Relaxed point defects in ZnGaAlO4 (Imma)

Each is one defect in a periodic cell, named by the atoms that it adds and removes. Nearby atoms may have rearranged, and its site needn't be the most stable one. Unless it was free, the lattice is the bulk crystal's, which may come from another functional.

N in place of one O atom (Al12Ga12NO47Zn12, charge -1), loosely relaxed in r2SCAN:
84
Lattice="5.7602 0 -8.2198 5.7602 0 8.2198 2.8801 -8.7524 4.1099" pbc="T T T"
Zn 5.76 -1.463 -5.151
O 7.332 -4.397 -4.259
Ga 2.88 -0.002 -4.103
O 4.208 -1.473 -3.966
O 7.316 -1.468 -3.96
Zn 5.775 -4.393 -3.077
O 8.602 -8.581 -2.08
Al 7.197 -7.294 -2.054
O 8.602 -6.009 -2.077
O 8.643 -2.73 -2.121
Al 4.319 -1.461 -2.063
Al 7.204 -1.459 -2.059
O 2.892 -0.199 -2.138
O 8.638 -0.184 -2.128
O 5.742 -6.014 -1.971
O 5.765 -2.74 -1.992
O 5.766 -0.186 -1.994
Zn 8.639 -4.374 -1.042
O 10.198 -7.295 -0.15
O 1.334 -1.503 -0.166
O 4.44 -1.459 -0.156
O 7.087 -1.454 -0.151
O 7.073 -7.295 -0.134
O 10.215 -1.441 -0.148
Ga 5.759 -5.835 0.007
Ga 5.762 -2.917 -0.005
O 4.437 -4.366 0.14
O 7.087 -4.364 0.145
O 10.195 -4.37 0.149
Zn 8.639 -7.294 1.03
Zn 2.872 -1.437 1.027
Zn 8.655 -1.445 1.032
O 11.518 -5.654 1.982
O 5.772 -5.639 1.971
Al 4.32 -4.369 2.05
Al 7.198 -4.376 2.048
Al 10.085 -4.377 2.05
O 5.765 -3.086 1.977
O 11.523 -3.107 1.989
O 2.875 -5.624 2.082
O 8.646 -5.65 2.116
Al 1.449 -4.377 2.053
O 2.877 -3.083 2.112
O 8.645 -3.098 2.118
Zn 5.701 -7.295 3.103
Zn 11.519 -7.295 3.071
Zn 5.754 -1.456 3.074
O 4.216 -4.333 3.943
O 7.32 -4.378 3.954
O 9.968 -4.383 3.958
Ga 2.933 -8.704 4.094
Ga 8.637 -8.746 4.105
Ga 2.934 -5.884 4.096
Ga 8.638 -5.842 4.105
Ga 2.88 -2.926 4.104
Ga 8.643 -2.922 4.106
N 4.194 -7.295 4.242
O 7.317 -1.471 4.25
O 7.331 -7.294 4.252
O 9.965 -7.295 4.26
O 13.013 -7.294 4.284
O 4.2 -1.461 4.257
Zn 5.752 -4.4 5.138
O 8.641 -8.572 6.097
Al 4.31 -7.293 6.131
O 8.64 -6.019 6.097
O 8.646 -2.751 6.088
O 11.503 -8.576 6.248
Al 7.195 -7.296 6.164
Al 10.077 -7.295 6.171
O 5.757 -2.754 6.222
Al 4.329 -1.46 6.164
Al 7.201 -1.467 6.16
O 5.754 -0.214 6.19
O 5.78 -8.582 6.255
O 5.781 -6.007 6.256
Zn 8.635 -4.382 7.183
O 7.094 -7.295 8.08
O 10.19 -7.295 8.076
Ga 5.762 -8.75 8.217
Ga 5.762 -5.838 8.218
Ga 5.761 -2.914 8.213
O 7.081 -4.377 8.366
Zn 8.648 -7.295 9.281

N in place of one O atom (Al12Ga12NO47Zn12, charge +1, atomic moments summing to 1.6 μB), loosely relaxed in r2SCAN:
84
Lattice="5.7602 0 -8.2198 5.7602 0 8.2198 2.8801 -8.7524 4.1099" pbc="T T T"
Zn 5.759 -1.473 -5.145
O 7.301 -4.353 -4.26
Ga 8.585 -5.767 -4.103
Ga 8.649 0.001 -4.092
O 4.204 -1.457 -3.972
O 7.317 -1.45 -3.964
Zn 5.745 -4.365 -3.069
O 8.643 -8.571 -2.136
Al 7.193 -7.295 -2.051
O 8.643 -6.018 -2.137
O 8.641 -2.74 -2.134
Al 4.324 -1.464 -2.061
Al 7.198 -1.459 -2.054
O 2.883 -0.182 -2.139
O 8.648 -0.187 -2.116
Al 10.071 -7.295 -1.971
O 5.767 -6.022 -2.007
O 5.76 -2.734 -1.989
O 5.758 -0.184 -1.987
Zn 8.638 -4.364 -1.036
O 7.091 -7.295 -0.159
O 4.431 -1.459 -0.151
O 7.082 -1.464 -0.151
O 10.198 -7.294 -0.115
O 10.181 -1.484 -0.15
O 1.327 -1.441 -0.144
Ga 5.758 -5.834 -0.018
Ga 11.529 -5.836 0.018
Ga 5.755 -2.921 -0.005
Ga 11.464 -0.069 0.008
Ga 5.759 -0.005 -0.006
O 4.429 -4.384 0.14
O 7.083 -4.381 0.138
O 10.195 -4.387 0.146
Zn 2.891 -1.464 1.046
Zn 8.625 -1.472 1.041
Zn 8.633 -7.294 1.054
O 5.764 -5.657 1.972
O 11.528 -5.651 1.994
Al 1.437 -4.366 2.049
Al 4.324 -4.376 2.043
Al 7.203 -4.374 2.049
O 5.757 -3.106 1.984
O 11.521 -3.096 1.977
O 2.882 -5.656 2.137
O 8.638 -5.653 2.122
Al 10.077 -4.376 2.055
O 2.884 -3.104 2.128
O 8.639 -3.103 2.12
Zn 5.792 -7.295 3.005
Zn 11.515 -7.294 3.062
Zn 5.758 -1.461 3.059
O 4.208 -4.398 3.965
O 7.31 -4.377 3.958
O 9.964 -4.373 3.958
Ga 8.641 -5.83 4.104
Ga 2.879 -2.902 4.103
Ga 8.637 -2.918 4.104
Ga 8.639 -0.004 4.092
O 9.965 -7.295 4.249
O 13.128 -7.295 4.239
N 4.326 -7.295 4.282
O 7.295 -7.294 4.252
O 4.211 -1.461 4.257
O 7.311 -1.455 4.251
Zn 5.771 -4.374 5.156
O 8.634 -8.571 6.086
O 8.634 -6.019 6.086
O 8.638 -2.731 6.093
O 5.756 -8.571 6.241
O 11.527 -8.568 6.213
Al 7.201 -7.295 6.166
Al 10.077 -7.295 6.154
O 5.755 -6.019 6.241
O 5.764 -2.734 6.238
Al 4.318 -1.472 6.159
Al 7.203 -1.462 6.154
O 5.762 -0.181 6.247
Zn 8.638 -4.377 7.168
O 7.086 -7.294 8.075
O 10.194 -7.295 8.062
Ga 5.758 -2.936 8.213
O 7.092 -4.375 8.367
Zn 8.645 -7.295 9.257

N in place of one O atom (Al12Ga12NO47Zn12, charge +3, atomic moments summing to 1.6 μB), loosely relaxed in r2SCAN:
84
Lattice="5.7602 0 -8.2198 5.7602 0 8.2198 2.8801 -8.7524 4.1099" pbc="T T T"
N 4.922 -0.253 -6.163
Zn 5.749 -1.726 -4.962
O 7.319 -4.389 -4.247
O 7.315 -1.45 -3.963
O 4.203 -1.448 -3.872
Zn 5.743 -4.316 -3.094
Al 7.196 -6.95 -2.058
O 8.707 -6.016 -2.105
O 8.641 -2.725 -2.136
Al 7.196 -1.438 -2.058
O 2.873 -0.152 -2.05
O 8.641 -0.166 -2.145
O 5.69 -6.015 -2.002
O 5.76 -2.728 -1.97
Al 4.319 -1.458 -1.985
O 5.757 -0.164 -1.967
Zn 8.658 -4.322 -1.019
O 7.072 -7.28 -0.218
O 10.163 -7.283 -0.209
O 10.204 -1.456 -0.234
O 7.073 -1.445 -0.156
O 1.286 -1.41 -0.117
O 4.444 -1.446 -0.109
Ga 5.736 -5.812 0.049
Ga 5.747 -2.918 0.009
O 7.087 -4.386 0.14
Ga 5.796 -8.73 0.167
O 4.429 -4.386 0.152
O 10.202 -4.366 0.151
Zn 8.639 -1.801 0.804
Zn 8.649 -7.3 1.041
Zn 2.874 -1.444 1.052
O 5.75 -5.669 1.998
O 11.527 -5.668 1.996
O 5.771 -3.096 1.983
O 11.513 -3.122 1.983
O 2.896 -5.668 2.113
O 8.638 -5.673 2.12
Al 1.451 -4.382 2.053
Al 4.323 -4.352 2.056
Al 7.195 -4.385 2.062
Al 10.081 -4.411 2.059
O 2.875 -3.097 2.127
O 8.653 -3.131 2.132
O 9.384 -0.229 2.051
Zn 5.755 -7.268 3.136
Zn 11.511 -7.304 3.07
Zn 5.772 -1.444 3.058
O 7.316 -4.358 3.947
O 4.214 -4.385 3.96
O 9.959 -4.369 3.964
Ga 8.647 -8.733 4.127
Ga 2.909 -5.813 4.06
Ga 8.62 -5.814 4.087
Ga 2.891 -2.918 4.101
Ga 8.629 -2.916 4.129
O 4.196 -1.446 4.219
O 7.359 -1.41 4.228
O 4.152 -7.35 4.35
O 7.324 -7.275 4.277
O 9.998 -7.284 4.32
O 13.094 -7.275 4.323
Zn 5.782 -4.303 5.119
O 8.673 -8.519 6.115
O 8.573 -5.921 6.101
O 8.623 -2.701 6.117
Al 4.327 -1.457 6.095
O 5.727 -8.52 6.216
Al 7.201 -7.261 6.166
Al 4.491 -7.095 6.156
Al 9.91 -7.097 6.175
O 5.828 -5.92 6.235
O 5.783 -2.702 6.209
Al 7.201 -1.447 6.165
O 5.768 -0.15 6.16
Zn 8.622 -4.301 7.211
O 10.251 -7.349 7.981
O 7.076 -7.276 8.055
Ga 5.753 -8.736 8.203
Ga 5.783 -5.813 8.248
Ga 5.779 -2.918 8.197
O 7.088 -4.357 8.387
Zn 8.648 -7.266 9.195
Ga 8.607 -8.731 12.162

N in place of one O atom (Al12Ga12NO47Zn12, atomic moments summing to 0.8 μB), loosely relaxed in r2SCAN:
84
Lattice="5.7602 0 -8.2198 5.7602 0 8.2198 2.8801 -8.7524 4.1099" pbc="T T T"
Zn 5.758 -1.458 -5.151
O 7.309 -4.381 -4.263
Ga 8.598 -5.853 -4.129
Ga 2.882 -0.001 -4.112
O 4.208 -1.464 -3.967
O 7.315 -1.465 -3.966
Zn 5.757 -4.379 -3.069
O 8.63 -8.572 -2.129
Al 7.189 -7.295 -2.052
O 8.63 -6.019 -2.129
O 8.642 -2.743 -2.128
Al 4.323 -1.459 -2.059
Al 7.201 -1.463 -2.059
O 2.893 -0.184 -2.137
O 8.642 -0.19 -2.128
Al 10.089 -7.295 -2.037
O 5.756 -6.015 -1.983
O 5.761 -2.737 -1.989
O 5.766 -0.186 -1.991
Zn 8.638 -4.38 -1.042
O 7.09 -7.295 -0.15
O 4.437 -1.46 -0.15
O 7.087 -1.46 -0.151
O 10.191 -1.456 -0.153
O 10.198 -7.295 -0.141
O 1.324 -1.429 -0.149
Ga 5.762 -5.835 -0.002
Ga 5.76 -2.919 -0.001
Ga 5.762 0.001 -0.002
O 4.434 -4.376 0.145
O 7.088 -4.373 0.142
O 10.195 -4.372 0.143
Zn 8.64 -7.294 1.042
Zn 2.886 -1.454 1.04
Zn 8.638 -1.458 1.04
O 5.773 -5.653 1.972
O 11.522 -5.648 1.982
Al 1.44 -4.368 2.047
O 5.759 -3.102 1.987
O 11.521 -3.094 1.982
O 2.869 -5.648 2.108
O 8.647 -5.65 2.119
Al 4.323 -4.384 2.05
Al 7.202 -4.378 2.051
Al 10.081 -4.373 2.051
O 2.885 -3.099 2.126
O 8.641 -3.099 2.121
Zn 5.756 -7.294 3.067
Zn 11.501 -7.295 3.052
Zn 5.758 -1.46 3.068
O 4.205 -4.408 3.961
O 7.317 -4.376 3.959
O 9.967 -4.376 3.958
Ga 14.359 -8.737 4.091
Ga 8.642 -5.837 4.108
Ga 2.878 -2.927 4.108
Ga 8.64 -2.918 4.109
Ga 2.887 -0.005 4.112
N 4.263 -7.295 4.251
O 7.336 -7.295 4.255
O 9.97 -7.295 4.258
O 13.028 -7.294 4.265
O 4.207 -1.476 4.256
O 7.314 -1.46 4.256
Zn 5.766 -4.384 5.15
O 8.644 -8.572 6.098
O 8.644 -6.018 6.098
O 8.64 -2.735 6.097
O 11.517 -8.575 6.237
Al 7.204 -7.295 6.164
Al 10.08 -7.295 6.166
O 5.766 -2.739 6.235
Al 4.321 -1.47 6.157
Al 7.204 -1.453 6.161
O 5.75 -0.19 6.219
O 5.775 -8.582 6.251
O 5.775 -6.009 6.252
Zn 8.639 -4.377 7.177
O 7.088 -7.295 8.078
O 10.196 -7.295 8.073
Ga 5.767 -5.831 8.222
Ga 5.759 -2.912 8.217
O 7.088 -4.362 8.366
Zn 8.646 -7.295 9.259

N in place of one O atom (Al12Ga12NO47Zn12, charge +2, atomic moments summing to 0.8 μB), loosely relaxed in r2SCAN:
84
Lattice="5.7602 0 -8.2198 5.7602 0 8.2198 2.8801 -8.7524 4.1099" pbc="T T T"
N 5.033 -0.127 -6.143
Zn 5.737 -1.624 -5.067
O 7.314 -4.382 -4.262
O 7.305 -1.456 -3.973
O 4.213 -1.486 -3.862
Zn 5.75 -4.328 -3.092
Al 7.204 -7.059 -2.076
O 8.683 -6.008 -2.123
O 8.637 -2.73 -2.143
Al 7.198 -1.45 -2.058
O 2.879 -0.158 -2.068
O 8.632 -0.173 -2.148
O 5.715 -6.028 -2.004
O 5.768 -2.738 -1.959
Al 4.323 -1.467 -1.992
O 5.765 -0.173 -1.962
Zn 8.651 -4.33 -1.025
O 7.086 -7.258 -0.166
O 10.162 -7.285 -0.208
O 10.189 -1.461 -0.219
O 4.445 -1.452 -0.109
O 1.278 -1.411 -0.115
O 7.09 -1.446 -0.138
Ga 11.503 -8.746 -0.019
Ga 5.761 -5.827 0.038
Ga 5.763 -2.917 0.014
Ga 5.839 -8.751 0.113
O 4.444 -4.394 0.148
O 10.196 -4.376 0.144
O 7.091 -4.381 0.151
Zn 8.651 -1.672 0.92
Zn 8.65 -7.303 1.047
Zn 2.866 -1.445 1.043
O 5.75 -5.665 2
O 11.518 -5.679 1.981
O 5.769 -3.096 1.988
O 11.516 -3.148 1.984
O 2.896 -5.664 2.099
O 8.641 -5.672 2.125
Al 4.322 -4.359 2.051
Al 7.2 -4.381 2.065
Al 10.084 -4.404 2.059
O 2.876 -3.098 2.116
O 8.652 -3.131 2.138
O 9.361 -0.119 2.091
Zn 5.745 -7.278 3.122
Zn 11.507 -7.305 3.061
Zn 5.775 -1.446 3.071
O 4.206 -4.382 3.953
O 7.313 -4.362 3.956
O 9.958 -4.386 3.97
Ga 8.65 -8.743 4.128
Ga 2.893 -5.813 4.059
Ga 8.617 -5.819 4.088
Ga 2.877 -2.915 4.093
Ga 8.64 -2.92 4.133
O 4.195 -1.449 4.223
O 7.36 -1.416 4.233
O 4.152 -7.346 4.341
O 7.319 -7.283 4.274
O 9.991 -7.288 4.315
O 13.082 -7.243 4.255
Zn 5.768 -4.306 5.122
O 8.672 -8.527 6.114
O 8.578 -5.936 6.102
O 8.619 -2.708 6.128
Al 4.319 -1.458 6.109
O 5.716 -8.525 6.215
Al 7.193 -7.27 6.164
Al 4.455 -7.101 6.154
Al 9.933 -7.106 6.174
O 5.816 -5.932 6.229
O 5.775 -2.703 6.214
Al 7.2 -1.439 6.168
O 5.761 -0.155 6.181
Zn 8.63 -4.313 7.215
O 10.254 -7.361 7.979
O 7.075 -7.285 8.053
Ga 5.778 -5.817 8.24
Ga 5.764 -2.918 8.21
O 7.086 -4.363 8.374
Zn 8.657 -7.281 9.197
Al 7.2 -4.384 10.266
Ga 8.574 -8.729 12.212

Pd in place of one Ga atom (Al12Ga11O48PdZn12, charge -1), loosely relaxed in r2SCAN:
84
Lattice="5.7602 0 -8.2198 5.7602 0 8.2198 2.8801 -8.7524 4.1099" pbc="T T T"
Zn 5.765 -1.448 -5.157
O 7.31 -4.37 -4.255
Ga 8.647 -5.826 -4.072
Ga 8.617 -2.921 -4.117
Ga 2.888 -0.002 -4.103
O 4.226 -1.467 -3.941
O 7.308 -1.464 -3.939
Zn 5.769 -4.379 -3.053
O 8.647 -5.956 -2.086
O 8.642 -2.737 -2.133
Al 4.319 -1.466 -2.052
O 2.873 -0.191 -2.126
O 8.664 -0.183 -2.125
Al 7.237 -7.28 -1.966
Al 10.058 -7.286 -1.971
O 5.759 -6.001 -1.959
O 5.768 -2.74 -1.966
Al 7.217 -1.459 -2.049
O 5.767 -0.19 -1.97
O 8.645 -8.415 -1.681
Zn 8.651 -4.337 -1.011
O 1.366 -1.53 -0.23
O 10.17 -1.525 -0.226
O 10.26 -7.251 -0.055
O 7.029 -7.244 -0.051
O 4.439 -1.459 -0.142
O 7.098 -1.457 -0.139
Ga 5.733 -5.827 0.029
Ga 5.766 -2.913 0.018
Pd 0.01 -0.002 0.004
Ga 5.768 -0.002 0.007
O 4.426 -4.368 0.162
O 7.083 -4.369 0.164
O 10.215 -4.385 0.159
Zn 8.646 -7.315 1.027
Zn 2.862 -1.447 1.03
Zn 8.676 -1.442 1.037
O 11.546 -5.65 2.012
O 5.749 -5.645 2.017
Al 10.098 -4.385 2.05
O 5.764 -3.095 1.997
O 11.532 -3.09 1.979
O 2.883 -5.665 2.141
O 8.652 -5.659 2.125
Al 1.447 -4.378 2.06
Al 4.318 -4.37 2.07
Al 7.208 -4.377 2.06
O 2.87 -3.105 2.108
O 8.668 -3.109 2.105
Zn 5.743 -7.311 3.082
Zn 11.557 -7.307 3.09
Zn 5.771 -1.439 3.099
O 4.2 -4.371 3.961
O 7.333 -4.386 3.957
O 9.988 -4.388 3.958
Ga 8.65 -5.844 4.104
Ga 8.684 -2.928 4.095
Ga 2.886 -0.002 4.115
O 4.153 -1.505 4.177
O 7.388 -1.512 4.174
O 7.319 -7.3 4.26
O 9.979 -7.297 4.263
O 4.247 -7.228 4.347
O 13.051 -7.226 4.352
Zn 5.763 -4.414 5.131
O 5.772 -0.34 5.8
O 8.649 -8.567 6.093
O 8.647 -6.016 6.087
O 8.656 -2.755 6.082
Al 4.358 -1.468 6.092
Al 7.18 -1.475 6.089
O 5.751 -8.573 6.245
O 11.544 -8.563 6.248
Al 7.198 -7.297 6.17
Al 10.096 -7.29 6.173
O 5.769 -2.798 6.207
O 5.775 -6.017 6.252
Zn 8.639 -4.378 7.175
O 7.105 -7.293 8.059
O 10.189 -7.288 8.063
Ga 5.797 -5.837 8.237
Ga 5.767 -2.929 8.193
O 7.102 -4.386 8.377
Zn 8.646 -7.307 9.277

Pd in place of one Ga atom (Al12Ga11O48PdZn12, charge +1), loosely relaxed in r2SCAN:
84
Lattice="5.7602 0 -8.2198 5.7602 0 8.2198 2.8801 -8.7524 4.1099" pbc="T T T"
Zn 5.76 -1.492 -5.137
O 7.308 -4.368 -4.26
Ga 8.642 -5.784 -4.101
O 4.205 -1.457 -3.966
O 7.317 -1.455 -3.967
Zn 5.755 -4.364 -3.069
O 8.642 -8.554 -2.108
O 8.641 -6.019 -2.127
O 8.641 -2.741 -2.128
Al 4.323 -1.459 -2.056
Al 7.198 -1.458 -2.055
O 2.871 -0.189 -2.127
O 8.651 -0.188 -2.126
Al 7.183 -7.264 -2.027
O 5.76 -6.008 -1.992
O 5.761 -2.731 -1.988
O 5.761 -0.182 -1.987
Zn 8.633 -4.378 -1.038
O 1.335 -1.483 -0.164
O 4.432 -1.458 -0.15
O 7.089 -1.458 -0.151
O 10.188 -1.484 -0.162
O 7.091 -7.295 -0.143
O 10.192 -7.296 -0.144
Ga 5.759 -5.831 0.002
Ga 5.761 -2.919 -0.004
O 4.433 -4.378 0.146
O 7.085 -4.379 0.145
O 10.193 -4.385 0.143
Zn 8.643 -7.29 1.052
Zn 2.904 -1.453 1.055
Zn 8.616 -1.451 1.058
O 5.759 -5.655 1.987
O 11.525 -5.653 1.985
Al 4.325 -4.372 2.049
O 5.761 -3.101 1.98
O 11.522 -3.098 1.968
O 2.882 -5.652 2.134
O 8.643 -5.65 2.123
Al 1.442 -4.376 2.052
Al 7.202 -4.376 2.052
Al 10.078 -4.379 2.054
O 2.879 -3.097 2.119
O 8.645 -3.096 2.115
Zn 5.786 -7.3 3.044
Zn 11.499 -7.298 3.049
Zn 5.758 -1.462 3.053
O 4.212 -4.366 3.96
O 7.318 -4.372 3.958
O 9.969 -4.373 3.957
Ga 8.641 -8.751 4.107
Ga 8.641 -5.834 4.107
Ga 2.878 -2.911 4.1
Ga 8.644 -2.92 4.1
Ga 8.641 0.001 4.106
O 7.311 -1.457 4.247
O 4.216 -7.268 4.268
O 7.312 -7.293 4.254
O 9.971 -7.293 4.253
O 13.069 -7.266 4.269
O 4.209 -1.455 4.251
Zn 5.771 -4.372 5.143
O 8.642 -8.57 6.092
O 8.642 -6.021 6.092
O 8.642 -2.742 6.095
Al 4.305 -1.486 6.137
Al 7.219 -1.486 6.132
O 5.752 -8.562 6.228
O 11.532 -8.563 6.229
Al 4.34 -7.264 6.191
Al 7.206 -7.294 6.158
Al 10.08 -7.293 6.159
O 5.765 -6.009 6.23
O 5.763 -2.733 6.23
O 5.762 -0.195 6.209
Zn 8.647 -4.388 7.173
O 7.086 -7.297 8.07
O 10.197 -7.294 8.07
Ga 5.76 -8.751 8.217
Ga 5.764 -5.842 8.223
Ga 5.762 -2.966 8.204
Pd 5.759 0 8.212
O 7.094 -4.385 8.364
Zn 8.642 -7.258 9.241

Pd in place of one Ga atom (Al12Ga11O48PdZn12, charge -3), loosely relaxed in r2SCAN:
84
Lattice="5.7602 0 -8.2198 5.7602 0 8.2198 2.8801 -8.7524 4.1099" pbc="T T T"
Zn 5.822 -1.458 -5.27
O 7.312 -4.364 -4.264
Ga 8.64 -5.884 -4.094
Ga 8.618 -2.912 -4.129
O 4.245 -1.435 -4.021
O 7.303 -1.428 -3.972
Zn 5.771 -4.366 -3.089
O 8.571 -2.741 -2.196
O 2.889 -0.186 -2.169
Al 7.205 -7.192 -2.053
O 8.643 -5.877 -2.074
Al 4.314 -1.463 -2.094
Al 7.206 -1.448 -2.074
O 8.635 -0.18 -2.129
Al 10.081 -7.199 -2.017
O 5.76 -2.722 -1.994
O 5.753 -0.174 -2.002
O 5.709 -5.96 -1.947
O 8.592 -8.29 -1.73
Zn 8.669 -4.268 -1.001
O 1.622 -1.906 -0.443
O 9.985 -1.741 -0.286
O 4.425 -1.439 -0.159
O 7.07 -1.437 -0.151
O 10.251 -7.252 -0.084
O 7.015 -7.206 -0.089
Ga 5.786 -8.732 -0.026
Ga 5.706 -5.801 0.021
Ga 5.744 -2.888 0
Ga 11.49 -2.893 0.012
O 10.203 -4.439 0.175
O 4.406 -4.339 0.153
O 7.064 -4.34 0.154
Pd 0.548 -0.568 0.697
Zn 8.632 -7.306 0.982
Zn 8.691 -1.415 1.029
Zn 2.816 -1.415 1.068
O 11.527 -5.723 2.016
O 5.739 -5.631 1.993
Al 7.19 -4.372 2.046
Al 10.087 -4.443 2.047
O 5.753 -3.078 1.985
O 2.888 -5.656 2.128
O 8.62 -5.672 2.112
Al 4.298 -4.358 2.068
Al 12.951 -4.409 2.072
O 11.489 -3.235 2.052
O 2.87 -3.104 2.115
O 8.642 -3.118 2.102
Zn 5.705 -7.328 3.088
Zn 11.59 -7.345 3.131
Zn 5.747 -1.436 3.079
O 7.314 -4.384 3.935
O 9.967 -4.422 3.946
O 4.195 -4.33 3.936
Ga 8.69 -2.918 4.044
Ga 8.63 -8.743 4.102
Ga 8.629 -5.838 4.106
O 4.181 -1.463 4.22
O 7.359 -1.474 4.173
O 7.318 -7.288 4.261
O 9.956 -7.293 4.264
O 13.008 -7.137 4.355
O 4.342 -7.037 4.366
Zn 5.733 -4.421 5.113
O 8.737 -2.795 5.951
O 8.653 -8.553 6.097
O 8.64 -5.995 6.1
O 5.729 -2.797 6.14
Al 7.156 -1.493 6.065
O 5.778 -0.291 6.074
O 11.515 -8.531 6.231
Al 7.219 -7.264 6.2
Al 10.077 -7.271 6.174
Al 4.349 -1.457 6.163
O 5.843 -8.505 6.291
O 5.822 -5.971 6.297
Zn 8.584 -4.299 7.185
O 7.134 -7.287 8.106
O 10.172 -7.285 8.076
Ga 5.775 -8.736 8.228
Ga 5.8 -5.842 8.262
O 7.087 -4.431 8.408
Zn 8.65 -7.347 9.344

Pd in place of one Ga atom (Al12Ga11O48PdZn12, charge -2, atomic moments summing to 1 μB), loosely relaxed in r2SCAN:
84
Lattice="5.7602 0 -8.2198 5.7602 0 8.2198 2.8801 -8.7524 4.1099" pbc="T T T"
Zn 5.785 -1.424 -5.206
O 7.307 -4.282 -4.279
Ga 8.611 -5.82 -4.073
Ga 2.889 -0.002 -4.103
O 4.244 -1.444 -3.984
O 7.31 -1.43 -3.963
Zn 5.792 -4.418 -3.075
O 8.618 -2.74 -2.16
Al 4.344 -1.477 -2.073
Al 7.218 -1.459 -2.057
O 2.898 -0.209 -2.121
O 8.661 -0.186 -2.114
Al 10.061 -7.255 -2.027
Al 7.196 -7.222 -2.021
O 8.653 -5.942 -2.047
O 5.788 -2.741 -1.983
O 5.777 -0.185 -1.985
O 8.616 -8.432 -1.907
O 5.674 -5.957 -1.874
Zn 8.66 -4.316 -1.004
O 1.582 -1.882 -0.297
O 10.112 -1.68 -0.23
O 4.462 -1.455 -0.153
O 7.047 -7.258 -0.088
O 10.226 -7.284 -0.1
O 7.1 -1.453 -0.141
Ga 5.723 -5.827 0.049
Ga 5.768 -2.912 0.01
Ga 5.767 -0.002 0.009
O 4.424 -4.353 0.181
O 7.084 -4.362 0.171
O 10.216 -4.415 0.161
Zn 8.641 -7.302 1.031
Zn 2.856 -1.436 1.017
Zn 8.691 -1.433 1.03
O 11.524 -5.662 2.005
O 5.756 -5.644 2.01
Al 10.104 -4.393 2.042
O 5.774 -3.093 2.001
O 11.531 -3.097 1.973
O 2.884 -5.658 2.145
O 8.643 -5.662 2.122
Al 1.448 -4.377 2.058
Al 4.312 -4.362 2.079
Al 7.209 -4.377 2.061
O 2.892 -3.093 2.113
O 8.662 -3.109 2.111
Zn 5.729 -7.32 3.09
Zn 11.556 -7.32 3.103
Zn 5.777 -1.455 3.099
O 9.993 -4.403 3.942
O 7.331 -4.393 3.952
O 4.198 -4.34 3.957
Pd 2.884 -8.743 4.105
Ga 8.648 -5.843 4.114
Ga 2.87 -2.9 4.09
Ga 8.694 -2.93 4.074
Ga 2.886 -0.002 4.116
O 4.186 -1.472 4.22
O 7.373 -1.5 4.211
O 7.316 -7.303 4.265
O 9.951 -7.302 4.279
O 4.307 -7.067 4.349
O 12.822 -6.861 4.423
Zn 5.75 -4.441 5.122
O 8.74 -2.798 6
O 5.799 -0.327 6.017
O 8.639 -8.573 6.111
O 8.628 -6.018 6.107
Al 4.354 -1.501 6.145
Al 7.22 -1.534 6.143
O 5.753 -8.57 6.235
O 11.519 -8.547 6.245
Al 7.196 -7.298 6.18
Al 10.072 -7.28 6.198
O 5.763 -2.815 6.167
O 5.797 -6.015 6.281
Zn 8.631 -4.343 7.194
O 7.104 -7.326 8.086
O 10.174 -7.313 8.109
Ga 5.785 -5.856 8.25
Ga 5.801 -2.935 8.19
O 7.109 -4.471 8.394
Zn 8.631 -7.332 9.326

Pd in place of one Ga atom (Al12Ga11O48PdZn12, atomic moments summing to 1 μB), loosely relaxed in r2SCAN:
84
Lattice="5.7602 0 -8.2198 5.7602 0 8.2198 2.8801 -8.7524 4.1099" pbc="T T T"
Zn 5.762 -1.472 -5.14
O 7.311 -4.373 -4.254
Ga 8.642 -5.812 -4.085
Ga 8.631 -2.919 -4.116
Ga 2.883 -0.006 -4.105
O 4.212 -1.467 -3.951
O 7.315 -1.463 -3.951
Zn 5.764 -4.379 -3.059
O 8.644 -5.988 -2.104
O 8.641 -2.739 -2.128
Al 4.322 -1.467 -2.051
O 2.873 -0.196 -2.123
O 8.654 -0.191 -2.122
Al 7.213 -7.278 -2
Al 10.073 -7.282 -2.001
O 5.76 -6.015 -1.972
O 5.764 -2.741 -1.976
Al 7.205 -1.463 -2.049
O 5.763 -0.188 -1.977
O 8.642 -8.5 -1.919
Zn 8.641 -4.36 -1.027
O 1.356 -1.518 -0.189
O 10.172 -1.514 -0.187
O 7.066 -7.278 -0.103
O 10.219 -7.281 -0.103
O 4.436 -1.464 -0.144
O 7.091 -1.461 -0.142
Ga 5.753 -5.833 0.016
Ga 5.763 -2.922 0.008
Pd 0.008 -0.004 0.001
Ga 5.762 -0.003 0.004
O 4.43 -4.379 0.154
O 7.087 -4.377 0.157
O 10.2 -4.387 0.156
Zn 8.644 -7.302 1.047
Zn 2.889 -1.458 1.048
Zn 8.64 -1.454 1.052
O 5.756 -5.657 2.002
O 11.53 -5.654 2
O 5.761 -3.105 1.99
O 11.525 -3.1 1.978
O 2.882 -5.665 2.139
O 8.645 -5.659 2.128
Al 1.444 -4.382 2.06
Al 4.321 -4.381 2.06
Al 7.204 -4.381 2.059
Al 10.084 -4.383 2.059
O 2.877 -3.108 2.118
O 8.651 -3.105 2.118
Zn 5.763 -7.309 3.066
Zn 11.519 -7.305 3.069
Zn 5.76 -1.462 3.069
O 4.206 -4.374 3.962
O 7.321 -4.384 3.961
O 9.976 -4.382 3.965
Ga 8.645 -5.84 4.111
Ga 8.654 -2.927 4.104
Ga 2.883 -0.004 4.114
O 4.187 -1.481 4.221
O 7.339 -1.485 4.219
O 7.313 -7.299 4.26
O 9.971 -7.299 4.261
O 4.234 -7.247 4.306
O 13.051 -7.247 4.307
Zn 5.765 -4.4 5.143
O 5.765 -0.263 6.036
O 8.643 -8.575 6.096
O 8.642 -6.021 6.094
O 8.646 -2.749 6.093
Al 4.334 -1.48 6.119
Al 7.195 -1.483 6.117
O 5.752 -8.572 6.24
O 11.535 -8.566 6.241
Al 7.201 -7.299 6.167
Al 10.083 -7.296 6.168
O 5.766 -6.022 6.246
O 5.764 -2.773 6.221
Zn 8.641 -4.386 7.178
O 7.091 -7.298 8.068
O 10.197 -7.296 8.068
Ga 5.774 -5.842 8.234
Ga 5.765 -2.951 8.203
O 7.095 -4.39 8.374
Zn 8.645 -7.292 9.256
